Relaxed point defects in AgHg2InS4 (Cm)

Each is one defect in a periodic cell, named by the atoms that it adds and removes. Nearby atoms may have rearranged, and its site needn't be the most stable one. Unless it was free, the lattice is the bulk crystal's, which may come from another functional.

One Ag vacancy (Ag5Hg12In6S24), relaxed in r2SCAN+rVV10:
47
Lattice="4.3053 -6.1833 6.4203 4.3053 6.1833 6.4203 -23.7326 0 -12.9331" pbc="T T T"
Hg -21.477 -2.044 -10.231
Hg -21.477 2.044 -10.231
S -14.07 0 -7.662
Ag -11.889 0 -6.4
S -15.702 -2.071 -4.571
S -15.702 2.071 -4.571
Hg -9.449 -2.079 -3.689
Hg -9.449 2.079 -3.689
Hg -17.042 0 -3.643
In -13.482 -2.036 -3.431
In -13.482 2.036 -3.431
S -13.395 -4.123 -1.982
S -13.395 4.123 -1.982
S -13.511 0 -1.949
S -9.77 -2.023 -1.224
S -9.77 2.023 -1.224
S -1.997 0 -1.073
Hg -11.101 -4.105 -0.759
Hg -11.255 0 -0.797
Hg -11.101 4.105 -0.759
Ag -7.559 -2.053 -0.014
Ag -7.559 2.053 -0.014
S -7.314 -4.112 1.378
S -7.267 0 1.373
S -7.314 4.112 1.378
S -3.799 -2.079 1.847
S -11.363 0 1.839
S -3.799 2.079 1.847
Hg -5.077 0 2.713
In -1.548 -2.048 2.936
In -1.548 2.048 2.936
In -9.149 0 2.955
S -1.501 -4.11 4.446
S -1.501 4.11 4.446
S -1.559 0 4.463
S 2.127 -2.057 5.208
S 2.127 2.057 5.208
Hg 0.845 -4.201 5.568
Hg 0.753 0 5.621
Hg 0.845 4.201 5.568
Ag 4.297 -2.136 6.532
Ag 4.297 2.136 6.532
S 4.528 -4.317 7.703
S 4.528 4.317 7.703
S 4.596 0 7.824
S 0.49 0 8.281
In 2.716 0 9.396
